Relaxed structures from a DFT study of the aqueous cleavage of the Si-O bond of SiF3-OSO2OH (a cluster model of SiO2 in sulfuric acid) by acid hydrolysis with H3O⁺; 3 further explicit waters

They can include metastable forms and fragments. Learned potentials proposed many of the starting structures.

The reactants' complex (3 F, 10 H, 8 O, 1 S and 1 Si atoms, charge +1, singlet), relaxed in B3LYP-D4 in a continuum of water:
23
pbc="F F F"
O 1.619 0.549 1.686
S 1.262 1.773 0.966
O -0.156 2.085 1.018
O 2.143 2.88 1.198
O 1.501 1.372 -0.608
Si 2.016 -0.006 -1.276
F 3.423 -0.427 -0.685
F 1.048 -1.227 -1.029
F 2.23 0.221 -2.82
O -1.756 -1.774 0.751
O -0.707 0.534 -2.58
O -1.896 0.621 -0.345
O 0.104 -1.391 2.466
H -1.288 1.187 0.216
H -0.792 1.361 -3.082
H -1.511 -2.466 0.112
H -2.591 -2.07 1.155
H -1.019 -0.164 -3.179
H -0.289 -1.16 3.329
H -1.881 -0.307 0.05
H -1.462 0.574 -1.288
H 0.662 -0.601 2.15
H -0.659 -1.562 1.793

The products' complex (3 F, 10 H, 8 O, 1 S and 1 Si atoms, charge +1, singlet), relaxed in B3LYP-D4 in a continuum of water:
23
pbc="F F F"
O -0.405 -2.24 -1.367
S 0.905 -1.722 -0.971
O 1.294 -0.514 -1.683
O 1.983 -2.781 -1.459
O 1.049 -1.616 0.482
Si 1.794 2.26 0.705
F 2.605 3.552 0.276
F 0.974 2.663 2
F 2.858 1.165 1.124
O 0.798 1.758 -0.435
O -0.689 -0.52 2.063
O -2.572 -0.811 -1.244
O -1.782 1.03 0.34
H 1.846 -3.654 -1.04
H -2.322 -0.013 -0.639
H 1.001 0.944 -0.98
H 0.012 -0.968 1.476
H -0.229 -0.032 2.773
H -1.182 0.156 1.465
H -1.739 -1.388 -1.333
H -2.801 -0.47 -2.129
H -2.408 1.723 0.613
H -0.991 1.481 -0.037

An intermediate (3 F, 10 H, 8 O, 1 S and 1 Si atoms, charge +1, singlet), relaxed in B3LYP-D4 in a continuum of water:
23
pbc="F F F"
O -0.727 2.81 -1.734
S 0.453 1.807 -1.455
O 1.249 1.799 -2.64
O 1.106 2.218 -0.225
O -0.207 0.458 -1.264
Si -1.466 -0.145 -0.108
F -2.21 1.355 -0.056
F -0.563 0.167 1.233
F -2.412 -0.676 -1.347
O -2.752 -0.87 1.044
O 2.448 0.581 1.331
O 1.898 -1.795 0.551
O -0.632 -1.777 -0.151
H -1.461 2.661 -1.09
H -3.673 -0.939 0.733
H 2.088 -2.453 1.243
H -2.764 -0.581 1.975
H 3.403 0.757 1.227
H 2.256 -0.384 1.015
H 2.45 -2.05 -0.21
H 1.945 1.223 0.736
H -0.768 -2.338 -0.934
H 0.339 -1.826 0.125

An intermediate (3 F, 10 H, 8 O, 1 S and 1 Si atoms, charge +1, singlet), relaxed in B3LYP-D4 in a continuum of water:
23
pbc="F F F"
O -0.574 -0.343 2.284
S 0.864 -0.462 2.026
O 1.695 -0.024 3.114
O 1.237 -1.769 1.485
O 1.134 0.505 0.769
Si 0.778 2.087 0.45
F 2.001 3.054 0.092
F -0.67 2.529 -0.071
F 0.568 2.608 1.977
O -2.396 -0.423 0.453
O 0.458 -2.647 -0.802
O -0.97 -0.692 -1.666
O 0.957 1.415 -1.46
H 0.756 -2.316 0.121
H -0.365 0.075 -1.771
H -1.696 -0.403 1.197
H -2.878 0.426 0.471
H -0.09 -3.445 -0.677
H -0.13 -1.912 -1.216
H -1.433 -0.805 -2.514
H -1.891 -0.489 -0.44
H 1.788 0.944 -1.661
H 0.854 2.088 -2.16

An intermediate (3 F, 10 H, 8 O, 1 S and 1 Si atoms, charge +1, singlet), relaxed in B3LYP-D4 in a continuum of water:
23
pbc="F F F"
O -1.12 -0.192 3.188
S -1.028 0.19 1.812
O -2.291 0.289 1.088
O -0.338 1.588 1.795
O -0.141 -0.706 0.987
Si 1.46 -1.602 1.236
F 0.638 -2.756 2.01
F 2.896 -2.424 1.358
F 1.984 -0.376 2.149
O -2.417 -0.383 -1.386
O 0.25 0.019 -1.905
O 0.379 2.243 -0.65
O 1.535 -1.544 -0.43
H -0.088 1.888 0.858
H -2.989 0.247 -1.869
H -1.49 -0.288 -1.738
H 1.277 2.62 -0.626
H 0.616 0.044 -2.809
H -2.396 -0.11 -0.395
H 0.344 0.954 -1.472
H -0.186 2.933 -1.041
H 0.798 -0.667 -1.319
H 2.307 -1.968 -0.84
